Relaxed surfaces of FeTa4SiB2 (I4/mcm)

Miller indices refer to the conventional cell with roughly a = 6.1 Å, c = 11.3 Å. A slab's termination, or an adsorbate's site, needn't be the most stable one. Unless it was free, the lattice is the bulk crystal's, which may come from another functional.

A (001) slab (8 B, 4 Fe, 4 Si and 16 Ta atoms, net moment 0.6 μB), relaxed in r2SCAN with the first 16 atoms held:
32
Lattice="6.045 0 0 0 6.045 0 0 0 25.0654" pbc="T T F"
Fe 0 0 10.317
B 2.338 0.685 10.317
B 5.36 2.338 10.317
Fe 3.023 3.023 10.317
B 0.685 3.707 10.317
B 3.707 5.36 10.317
Ta 4.066 1.044 11.881
Ta 1.044 1.979 11.881
Ta 5.002 4.066 11.881
Ta 1.979 5.002 11.881
Si 0 0 13.184
Si 3.023 3.023 13.184
Ta 1.979 1.044 14.487
Ta 5.002 1.979 14.487
Ta 1.044 4.066 14.487
Ta 4.066 5.002 14.487
Si 0 0 7.534
Si 3.023 3.023 7.534
Ta 4.122 1.1 8.785
Ta 1.1 1.923 8.785
Ta 4.945 4.122 8.785
Ta 1.923 4.945 8.785
Fe 0 0 16.068
B 3.692 0.669 16.064
B 0.669 2.353 16.064
Fe 3.023 3.023 16.068
B 5.376 3.692 16.064
B 2.353 5.376 16.064
Ta 1.944 1.078 17.573
Ta 4.967 1.944 17.573
Ta 1.078 4.101 17.573
Ta 4.101 4.967 17.573

A (001) slab (16 B, 8 Fe, 8 Si and 32 Ta atoms), relaxed in r2SCAN:
64
Lattice="6.045 0 0 0 12.09 0 0 0 26.3681" pbc="T T F"
Si 6.014 0.078 7.572
Si 2.991 8.99 7.572
Ta 4.929 10.165 8.744
Ta 1.906 10.992 8.744
Ta 4.086 1.217 8.79
Ta 1.103 2.021 8.786
Ta 4.989 4.146 8.828
Ta 1.967 4.922 8.828
Ta 4.125 7.046 8.786
Ta 1.063 7.85 8.79
B 0.677 9.67 10.227
B 3.7 11.487 10.227
Fe 6.031 0.058 10.298
B 2.341 0.686 10.278
B 5.386 2.39 10.322
B 2.363 6.677 10.322
B 5.364 8.382 10.278
Fe 3.009 9.009 10.298
Fe 3.032 3.075 10.373
B 0.665 3.732 10.361
B 3.688 5.335 10.361
Fe 0.009 5.992 10.373
Ta 4.989 10.13 11.807
Ta 1.967 11.028 11.807
Ta 4.06 1.056 11.866
Ta 1.059 1.981 11.885
Ta 5 4.058 11.939
Ta 1.978 5.009 11.939
Ta 4.081 7.087 11.885
Ta 1.037 8.012 11.866
Si 0.003 -0.001 13.149
Si 3.026 9.068 13.149
Si 3.019 3.023 13.22
Si 6.042 6.044 13.22
Ta 1.045 10.103 14.43
Ta 4.067 11.054 14.43
Ta 1.964 1.042 14.484
Ta 5.008 1.967 14.502
Ta 1.985 7.101 14.502
Ta 4.986 8.026 14.484
Ta 1.056 4.085 14.561
Ta 4.078 4.983 14.561
B 3.682 0.632 16.046
B 0.659 8.435 16.046
Fe 3.013 9.12 15.995
B 5.379 9.777 16.007
B 2.357 11.38 16.007
Fe 6.036 12.037 15.995
B 0.681 2.337 16.091
Fe 3.036 2.964 16.07
B 5.368 3.625 16.141
B 2.345 5.442 16.141
Fe 0.014 6.103 16.07
B 3.704 6.731 16.091
Ta 1.056 10.191 17.54
Ta 4.078 10.967 17.54
Ta 1.92 1.002 17.582
Ta 4.982 1.805 17.578
Ta 1.116 4.12 17.624
Ta 4.139 4.947 17.624
Ta 1.959 7.263 17.578
Ta 4.942 8.066 17.582
Si 3.054 2.945 18.797
Si 0.032 6.123 18.797

A (112) slab (24 B, 12 Fe, 12 Si and 48 Ta atoms), relaxed in r2SCAN:
96
Lattice="8.5489 0 0 0 14.3039 0 0 0 25.1811" pbc="T T F"
Fe 4.29 14.284 7.679
Fe 8.533 14.284 7.679
Ta 2.137 1.546 7.974
Ta 2.137 8.605 8.094
Ta 0.62 4.652 8.41
Ta 3.654 4.652 8.41
Ta 0.637 11.815 8.361
Ta 3.637 11.815 8.361
B 2.137 13.529 8.417
B 2.137 6.292 8.515
Si 4.37 2.263 8.867
Si 8.454 2.263 8.867
Si 4.363 9.441 8.936
Si 8.461 9.441 8.936
Ta 6.412 0.811 9.124
Ta 6.412 7.952 9.143
B 5.467 12.978 9.111
B 7.356 12.978 9.111
B 5.488 5.787 9.193
B 7.336 5.787 9.193
Ta 6.412 3.724 9.538
Ta 6.412 10.898 9.527
B 2.137 5.274 10.04
Ta 0.59 7.136 9.988
Ta 3.684 7.136 9.988
B 2.137 12.45 10.004
Ta 0.665 14.301 10.104
Ta 3.609 14.301 10.104
Ta 2.137 2.878 10.41
Ta 2.137 10.048 10.404
Fe 0.031 4.607 10.943
Fe 4.243 4.607 10.943
Fe 0.026 11.766 10.937
Fe 4.248 11.766 10.937
Ta 6.412 6.212 11.309
Ta 6.412 13.353 11.291
Ta 4.922 2.094 11.604
Ta 7.902 2.094 11.604
Ta 4.927 9.23 11.607
Ta 7.896 9.23 11.607
B 6.412 3.894 11.878
B 6.412 11.043 11.868
Ta 2.137 5.446 12.365
Ta 2.137 12.603 12.374
B 1.171 3.325 12.597
B 3.103 3.325 12.597
Si 0.011 6.897 12.593
Si 4.263 6.897 12.593
B 1.171 10.469 12.589
B 3.103 10.469 12.589
Si 4.29 14.049 12.593
Si 8.533 14.049 12.593
Ta 2.137 1.19 12.811
Ta 2.137 8.348 12.82
B 6.412 2.751 13.318
B 6.412 9.899 13.307
Ta 4.927 4.563 13.578
Ta 7.896 4.563 13.578
Ta 4.922 11.7 13.582
Ta 7.902 11.7 13.582
Ta 6.412 0.441 13.895
Ta 6.412 7.581 13.877
Fe 0.026 2.027 14.249
Fe 4.248 2.027 14.249
Fe 0.031 9.185 14.242
Fe 4.243 9.185 14.242
Ta 2.137 3.745 14.781
Ta 2.137 10.915 14.776
B 2.137 8.519 15.145
Ta 0.665 13.796 15.082
Ta 3.609 13.796 15.082
B 2.137 1.343 15.182
Ta 0.59 6.657 15.197
Ta 3.684 6.657 15.197
Ta 6.412 10.069 15.647
Ta 6.412 2.895 15.658
Ta 6.412 5.841 16.042
B 5.488 8.006 15.993
B 7.336 8.006 15.993
B 5.468 0.816 16.074
B 7.356 0.816 16.074
Ta 6.412 12.983 16.062
Si 4.363 4.352 16.249
Si 8.46 4.352 16.249
Si 4.37 11.53 16.318
Si 8.453 11.53 16.318
B 2.137 7.501 16.67
B 2.137 0.265 16.769
Ta 0.637 1.979 16.824
Ta 3.637 1.979 16.824
Ta 0.62 9.141 16.775
Ta 3.654 9.141 16.775
Ta 2.137 5.188 17.091
Ta 2.137 12.247 17.21
Fe 4.291 13.813 17.507
Fe 8.533 13.813 17.507

A (211) slab (32 B, 16 Fe, 16 Si and 64 Ta atoms), relaxed in r2SCAN:
128
Lattice="12.9637 0 0 5.6376 12.2853 0 0 0 25.4252" pbc="T T F"
Fe 9.275 9.029 7.623
Si 2.708 1.743 7.993
B 6.807 3.992 8.002
Si 11.941 7.925 7.957
B 16.099 10.13 7.999
B 11.747 0.794 8.108
Ta 6.106 6.069 8.084
B 8.125 6.96 8.085
Ta 15.393 12.203 8.084
Ta 8.335 11.455 8.423
Ta 11.866 5.402 8.49
Ta 4.73 3.298 8.577
Ta 14.016 9.435 8.574
Ta 8.786 4.865 8.692
Ta 5.113 11.019 8.704
Fe 5.014 0.635 8.862
Ta 10.74 2.627 8.925
Fe 14.319 6.772 8.858
Ta 7.048 8.771 8.925
Ta 7.379 2.14 9.129
Ta 1.887 3.957 9.14
Si 3.755 5.685 9.082
Ta 16.68 8.283 9.118
Ta 11.138 10.132 9.106
Si 13.056 11.826 9.092
Ta 13.449 1.371 9.484
Ta 9.801 7.427 9.582
B 11.216 0.441 9.794
B 12.645 3.622 9.796
B 7.567 6.601 9.784
B 8.979 9.722 9.834
Fe 6.534 4.487 10.188
Fe 15.828 10.618 10.185
B 13.28 5.297 10.331
B 9.612 11.444 10.351
B 5.419 2.322 10.527
B 14.724 8.459 10.522
Ta 3.21 1.443 10.587
Ta 12.517 7.582 10.57
Si 9.019 3.305 10.728
Si 5.339 9.446 10.733
Ta 9.189 0.71 10.968
Ta 5.522 6.842 10.971
Ta 11.104 4.816 11.116
Ta 7.428 10.952 11.093
Ta 5.974 0.171 11.242
Ta 15.269 6.302 11.251
Fe 11.558 2.13 11.422
Ta 4.171 4.107 11.414
Fe 7.889 8.266 11.435
Ta 13.477 10.248 11.406
Ta 13.856 3.54 11.804
Ta 8.366 5.609 11.763
Ta 10.18 9.668 11.807
Ta 17.659 11.752 11.755
Si 1.108 0.984 12.047
Si 10.437 7.117 12.093
Ta 6.949 2.808 12.218
Ta 16.243 8.947 12.224
B 4.758 1.958 12.271
B 14.06 8.092 12.278
B 6.167 5.071 12.416
B 15.465 11.215 12.414
Fe 12.966 5.956 12.719
Fe 9.299 12.084 12.707
B 10.46 0.684 13.01
B 6.8 6.825 13.011
B 8.205 9.948 13.148
Ta 9.678 2.947 13.207
B 11.869 3.798 13.155
Ta 6.022 9.093 13.202
Si 11.828 10.924 13.332
Si 2.556 4.771 13.379
Ta 2.771 2.215 13.622
Ta 12.085 8.372 13.618
Ta 8.261 0.146 13.663
Ta 4.606 6.288 13.671
Ta 12.456 1.648 14.012
Fe 5.069 3.625 14.004
Ta 8.788 7.793 14.02
Fe 14.375 9.775 13.991
Ta 10.653 5.584 14.184
Ta 6.996 11.738 14.175
Ta 5.523 0.939 14.31
Ta 14.837 7.088 14.333
Ta 7.438 5.045 14.458
Ta 16.742 11.198 14.455
Si 7.608 2.45 14.698
Si 3.962 8.595 14.692
Ta 13.417 4.312 14.839
B 11.208 3.433 14.899
B 7.541 9.582 14.904
Ta 9.747 10.458 14.855
B 3.347 0.458 15.095
B 12.653 6.597 15.075
Fe 10.093 1.269 15.238
Fe 6.437 7.422 15.241
B 3.982 2.133 15.629
B 5.411 5.315 15.632
B 13.286 8.318 15.591
B 14.698 11.439 15.642
Ta 12.464 10.614 15.844
Ta 3.178 4.384 15.941
Si 12.872 0.07 16.344
Ta 1.777 1.798 16.286
Ta 9.248 3.615 16.297
Si 9.209 6.214 16.334
Ta 11.127 7.908 16.32
Ta 5.585 9.757 16.307
Ta 5.887 3.128 16.501
Ta 15.217 9.27 16.501
Fe 11.613 5.12 16.564
Fe 7.945 11.268 16.568
Ta 7.841 0.89 16.733
Ta 4.188 7.022 16.722
Ta 11.897 2.457 16.848
Ta 4.761 0.353 16.936
Ta 8.249 8.606 16.852
Ta 13.93 6.585 17.002
B 4.88 4.961 17.318
Ta 6.872 5.838 17.342
B 14.139 11.081 17.341
Ta 16.159 11.972 17.341
B 9.82 1.763 17.424
Si 13.919 4.012 17.432
B 6.166 7.91 17.427
Si 10.324 10.116 17.469
Fe 12.99 9.011 17.802

A (110) slab (24 B, 12 Fe, 12 Si and 48 Ta atoms), relaxed in r2SCAN with the first 32 atoms held:
96
Lattice="8.5489 0 0 0 11.4681 0 0 0 27.2163" pbc="T T F"
Ta 2.137 1.564 11.724
Ta 6.412 4.17 11.724
Ta 6.412 7.298 11.724
Ta 2.137 9.904 11.724
Fe 0 0 12.386
Fe 4.274 0 12.386
Si 0 2.867 12.386
Si 4.274 2.867 12.386
Fe 0 5.734 12.386
Fe 4.274 5.734 12.386
Si 0 8.601 12.386
Si 4.274 8.601 12.386
Ta 6.412 1.564 13.047
Ta 2.137 4.17 13.047
Ta 2.137 7.298 13.047
Ta 6.412 9.904 13.047
B 2.137 0 13.555
B 6.412 5.734 13.555
B 5.443 0 14.523
B 7.38 0 14.523
Ta 0.661 1.564 14.523
Ta 3.613 1.564 14.523
Ta 4.936 4.17 14.523
Ta 7.887 4.17 14.523
B 1.169 5.734 14.523
B 3.106 5.734 14.523
Ta 4.936 7.298 14.523
Ta 7.887 7.298 14.523
Ta 0.661 9.904 14.523
Ta 3.613 9.904 14.523
B 2.137 0 15.492
B 6.412 5.734 15.492
Ta 6.412 1.415 7.609
Ta 2.137 4.319 7.609
Ta 2.137 7.149 7.609
Ta 6.412 10.053 7.609
Si 0 2.867 7.885
Si 4.274 2.867 7.885
Si 0 8.601 7.885
Si 4.274 8.601 7.885
Fe 4.308 0 8.245
Fe 8.516 0 8.245
Fe 0.033 5.734 8.245
Fe 4.241 5.734 8.245
Ta 2.137 1.66 8.835
Ta 6.412 4.074 8.835
Ta 6.412 7.394 8.835
Ta 2.137 9.808 8.835
B 6.412 0 9.4
B 2.137 5.734 9.4
B 1.187 0 10.228
B 3.088 0 10.228
Ta 4.924 1.58 10.226
Ta 7.9 1.58 10.226
Ta 0.649 4.154 10.226
Ta 3.625 4.154 10.226
B 5.461 5.734 10.228
B 7.362 5.734 10.228
Ta 0.649 7.314 10.226
Ta 3.625 7.314 10.226
Ta 4.924 9.888 10.226
Ta 7.9 9.888 10.226
B 6.412 0 11.234
B 2.137 5.734 11.234
Ta 6.412 1.572 15.976
Ta 2.137 4.162 15.976
Ta 2.137 7.306 15.976
Ta 6.412 9.896 15.976
Fe 0.011 0 16.607
Fe 4.263 0 16.607
Fe 4.286 5.734 16.607
Fe 8.538 5.734 16.607
Si 0 2.867 16.679
Si 4.274 2.867 16.679
Si 0 8.601 16.679
Si 4.274 8.601 16.679
Ta 2.137 1.587 17.442
Ta 6.412 4.147 17.442
Ta 6.412 7.321 17.442
Ta 2.137 9.881 17.442
B 6.412 0 17.702
B 2.137 5.734 17.702
B 1.154 0 18.74
B 3.121 0 18.74
Ta 4.892 1.455 18.728
Ta 7.931 1.455 18.728
Ta 0.617 4.279 18.728
Ta 3.657 4.279 18.728
B 5.428 5.734 18.74
B 7.395 5.734 18.74
Ta 0.617 7.189 18.728
Ta 3.657 7.189 18.728
Ta 4.892 10.013 18.728
Ta 7.931 10.013 18.728
B 6.412 0 19.53
B 2.137 5.734 19.53

A (102) slab (24 B, 12 Fe, 12 Si and 48 Ta atoms), relaxed in r2SCAN:
96
Lattice="6.045 0 0 0 16.6639 0 0 0 26.2432" pbc="T T F"
B 3.8 4.375 7.565
B 2.245 12.707 7.565
Ta 4.214 2.106 7.664
Si 3.02 8.106 7.654
Ta 1.831 10.438 7.664
Si 3.025 16.438 7.654
Ta 4.952 6.37 7.758
Ta 1.093 14.702 7.758
Fe 0.042 3.965 8.076
Fe 6.004 12.297 8.076
Ta 1.131 1.495 8.201
B 2.394 3.452 8.225
Ta 4.914 9.826 8.201
B 3.651 11.784 8.225
Ta 2.116 5.769 8.388
Ta 3.929 14.101 8.388
Ta 1.07 8.269 9.542
Ta 4.975 16.601 9.542
B 5.425 2.242 9.578
B 0.62 10.574 9.578
Ta 4.118 4.264 9.827
Ta 1.927 12.596 9.827
Fe 3.045 1.771 10.043
Si 0.049 5.924 9.983
Fe 3 10.103 10.043
Si 5.996 14.256 9.983
Ta 4.068 7.555 10.152
Ta 1.977 15.887 10.152
Ta 1.086 3.596 10.417
Ta 4.959 11.928 10.417
B 0.701 1.25 10.459
B 5.343 9.582 10.459
B 3.691 0.063 11.579
B 2.353 8.395 11.579
Ta 2.015 6.064 11.668
Ta 4.03 14.395 11.668
Ta 5.025 2.066 11.862
Ta 1.02 10.398 11.862
Si 3.038 3.717 12.092
Fe 0.011 7.881 12.06
Si 3.007 12.049 12.092
Fe 6.033 16.212 12.06
Ta 5.021 5.387 12.321
Ta 1.024 13.719 12.321
Ta 1.968 1.385 12.5
B 3.74 7.401 12.525
Ta 4.077 9.717 12.5
B 2.305 15.733 12.525
Ta 1.054 3.875 13.743
B 0.718 6.191 13.718
Ta 4.991 12.207 13.743
B 5.327 14.523 13.718
Ta 1.999 8.204 13.922
Ta 4.046 16.536 13.922
Si 6.029 1.543 14.151
Fe 3.034 5.711 14.184
Si 0.016 9.875 14.151
Fe 3.011 14.043 14.184
Ta 4.043 3.194 14.382
Ta 2.002 11.526 14.382
Ta 5.037 7.528 14.575
Ta 1.007 15.86 14.575
B 5.376 5.197 14.664
B 0.669 13.529 14.664
Ta 1.937 1.664 15.826
B 2.321 4.01 15.784
Ta 4.108 9.995 15.826
B 3.724 12.342 15.784
Ta 1.046 6.037 16.091
Ta 5 14.369 16.091
Fe 6.023 3.488 16.2
Fe 0.023 11.82 16.2
Si 3.072 7.668 16.261
Si 2.973 16 16.261
Ta 4.949 0.996 16.416
Ta 1.096 9.328 16.416
B 3.642 3.018 16.665
Ta 4.092 5.323 16.701
B 2.403 11.349 16.665
Ta 1.953 13.655 16.701
Ta 5.139 7.823 17.855
Ta 0.906 16.155 17.855
B 0.629 1.808 18.018
Ta 1.892 3.765 18.042
B 5.417 10.14 18.019
Ta 4.153 12.097 18.042
Fe 2.981 1.295 18.167
Fe 3.064 9.627 18.167
Ta 1.929 7.222 18.486
Ta 4.116 15.554 18.486
Ta 4.854 3.154 18.579
Si 6.042 5.486 18.589
Ta 1.191 11.486 18.579
Si 0.003 13.818 18.589
B 5.268 0.885 18.678
B 0.778 9.217 18.678

A (103) slab (32 B, 16 Fe, 16 Si and 64 Ta atoms), relaxed in r2SCAN:
128
Lattice="6.045 0 0 0 21.4568 0 0 0 29.3524" pbc="T T F"
Ta 1.109 0.777 7.704
B 0.769 3.019 8.025
Ta 4.117 0.135 8.102
Fe 3.026 2.509 8.452
B 5.388 2.013 8.562
Ta 1.93 4.955 8.567
Si 6.039 6.663 8.783
Si 3.068 17.527 9.048
Ta 5.115 4.245 9.073
Ta 1.937 19.813 9.119
Ta 4.85 8.943 9.216
B 5.269 11.188 9.538
Ta 4.993 19.12 9.549
B 2.381 0.603 9.59
Ta 1.892 8.239 9.634
Fe 0.029 0.065 9.952
B 0.626 10.148 10.018
Fe 2.984 10.696 9.963
Ta 4.129 13.103 10.084
Ta 1.081 2.52 10.23
Si 0.051 14.814 10.347
B 3.693 20.912 10.263
Ta 0.915 12.395 10.612
Ta 4.097 1.736 10.7
Si 3.067 4.095 10.68
Ta 4.09 6.465 10.666
Ta 1.117 17.201 10.67
Ta 1.04 5.654 11.14
B 3.642 8.72 11.124
Ta 4.185 16.448 11.065
B 0.686 19.499 11.085
Fe 3.051 18.943 11.42
Fe 6.022 8.168 11.493
Ta 4.953 10.652 11.74
B 5.393 18.349 11.736
B 2.317 7.583 11.81
Ta 1.992 21.416 11.796
Ta 1.935 9.889 12.198
Si 2.979 12.255 12.194
Ta 1.936 14.621 12.232
Ta 5.01 20.617 12.274
Si 0.018 1.528 12.355
Ta 5.033 3.908 12.362
B 2.394 16.913 12.596
B 5.374 6.209 12.696
Ta 4.99 13.829 12.661
Ta 2.002 3.118 12.878
Fe 0.003 16.364 13.017
Fe 3.032 5.615 13.074
Ta 4.042 8.118 13.337
B 3.719 15.778 13.303
Ta 1.075 18.852 13.302
B 0.719 5.054 13.442
Ta 1.052 7.329 13.839
Ta 4.075 18.077 13.763
Si 6.029 9.693 13.869
Ta 1.011 12.073 13.873
Si 3.027 20.446 13.936
Ta 4.088 1.35 14.006
B 0.66 14.378 14.221
B 3.744 3.633 14.399
Ta 4.045 11.283 14.391
Ta 1.037 0.563 14.504
Fe 3.006 13.787 14.599
Fe 0.017 3.072 14.755
Ta 1.986 16.295 14.849
Ta 5.023 5.575 14.963
B 5.323 13.226 14.955
B 2.362 2.48 15.133
Ta 4.98 15.508 15.348
Si 6.041 17.869 15.419
Ta 2.012 4.786 15.481
Si 3.038 7.165 15.485
Ta 1.97 9.53 15.515
Ta 4.993 20.238 15.591
B 2.303 11.804 15.912
Ta 5.026 8.74 16.017
B 5.349 1.08 16.051
Ta 1.948 19.464 16.052
Fe 3.02 0.495 16.337
Fe 6.035 11.243 16.28
Ta 1.02 13.74 16.476
Ta 4.078 3.029 16.693
B 3.694 10.649 16.658
B 0.629 21.402 16.758
Ta 4.034 12.95 16.992
Si 3.005 15.33 16.998
Ta 1.086 2.238 17.122
Ta 4.058 17.698 17.081
Si 0.043 4.604 17.16
Ta 1.087 6.969 17.156
B 0.705 9.275 17.544
Ta 4.114 6.206 17.614
Ta 1.031 16.9 17.558
B 3.675 19.966 17.619
Fe 3.045 8.69 17.861
Fe 6.017 19.372 17.935
B 5.425 8.138 18.23
Ta 1.983 11.204 18.213
Ta 4.883 0.411 18.289
B 2.337 18.816 18.269
Ta 2.106 4.463 18.742
Ta 4.977 10.393 18.688
Si 6.001 12.763 18.674
Ta 4.972 15.123 18.654
Ta 1.905 21.115 18.684
Si 2.971 2.044 19.007
Ta 1.943 14.338 19.123
B 5.375 17.403 19.091
Ta 4.938 3.755 19.27
B 2.395 6.709 19.336
Fe 0.036 6.162 19.39
Fe 2.993 16.794 19.402
Ta 1.13 8.619 19.72
B 3.797 5.67 19.816
B 0.642 16.256 19.764
Ta 4.075 19.194 19.805
Ta 4.216 7.915 20.138
Ta 1.085 18.503 20.236
Ta 3.953 12.613 20.281
Si 5.999 20.789 20.306
Si 3.028 10.195 20.571
Ta 1.094 11.903 20.787
B 3.681 14.845 20.791
Fe 6.043 14.35 20.902
B 2.255 13.84 21.328
Ta 4.952 16.723 21.252
Ta 1.914 16.081 21.65

A (111) slab (24 B, 12 Fe, 12 Si and 48 Ta atoms, net moment 4 μB), relaxed in r2SCAN with the first 37 atoms held:
96
Lattice="8.5489 0 0 4.2745 12.2388 0 0 0 26.9871" pbc="T T F"
B 2.137 5.781 11.268
Si 4.274 2.686 11.362
Si 8.549 2.686 11.362
Ta 6.412 1.235 11.527
B 6.412 11.831 11.455
Ta 4.936 10.026 11.817
Ta 7.887 10.026 11.817
Ta 6.412 7.07 12.289
Ta 2.137 3.676 12.436
Fe 4.274 5.373 12.363
Fe 8.549 5.373 12.363
B 9.718 11.492 12.363
B 11.655 11.492 12.363
Ta 0.661 0.719 12.909
Ta 3.613 0.719 12.909
Ta 10.686 9.511 13.199
B 6.412 11.154 13.271
Si 4.274 8.059 13.364
Si 8.549 8.059 13.364
B 6.412 4.965 13.458
Ta 10.686 6.608 13.529
Ta 4.936 3.161 13.819
Ta 7.887 3.161 13.819
Ta 6.412 0.204 14.292
B 3.106 4.626 14.366
B 9.718 4.626 14.366
Ta 6.412 9.049 14.439
Fe 4.274 10.746 14.366
Fe 8.549 10.746 14.366
Ta 4.936 6.092 14.912
Ta 7.887 6.092 14.912
Ta 2.137 2.645 15.202
B 6.412 4.288 15.273
Si 4.274 1.194 15.367
Si 8.549 1.194 15.367
B 10.686 10.338 15.461
Ta 6.412 11.981 15.532
B 6.412 0.958 7.694
Ta 9.17 11.612 7.946
Ta 12.203 11.612 7.946
B 1.149 0.696 8.421
B 3.126 0.696 8.421
Ta 10.686 8.456 8.429
Fe 4.295 6.863 8.499
Fe 8.529 6.863 8.499
Ta 6.412 5.033 8.561
Ta 4.939 2.174 8.908
Ta 7.884 2.174 8.908
Si 4.356 9.459 9.129
Si 8.467 9.459 9.129
Ta 6.412 11.042 9.296
B 6.412 0.364 9.388
B 10.686 6.375 9.46
Ta 6.412 8.053 9.591
Ta 3.674 4.676 9.832
Ta 9.15 4.676 9.832
Ta 2.137 1.758 10.18
Fe 4.304 0.014 10.415
Fe 8.52 0.014 10.415
B 5.457 6.098 10.387
B 7.366 6.098 10.387
Ta 10.686 10.439 10.418
Ta 3.613 7.597 10.891
Ta 9.211 7.597 10.891
Ta 6.412 4.123 11.21
Ta 3.627 8.51 15.835
Ta 9.197 8.51 15.835
Fe 4.254 3.852 16.329
Fe 8.569 3.852 16.329
Ta 2.137 5.666 16.314
Ta 6.412 2.168 16.444
B 5.446 10.02 16.361
B 7.378 10.02 16.361
Ta 9.222 11.463 16.891
Ta 12.151 11.463 16.891
Ta 6.412 8.056 17.109
B 10.686 9.657 17.19
B 2.137 3.495 17.336
Ta 6.412 5.045 17.457
Si 4.362 6.659 17.623
Si 8.461 6.659 17.623
Ta 0.629 1.651 17.923
Ta 3.646 1.651 17.923
Fe 4.261 9.32 18.228
Fe 8.562 9.32 18.228
Ta 6.412 11.045 18.234
B 5.484 3.13 18.389
B 7.339 3.13 18.389
Ta 10.686 7.615 18.4
Ta 3.648 4.491 18.773
Ta 9.175 4.491 18.773
Ta 6.412 0.96 19.007
B 2.137 2.917 19.033
Ta 10.686 10.341 19.336
Si 4.266 11.758 19.463
Si 8.558 11.758 19.463
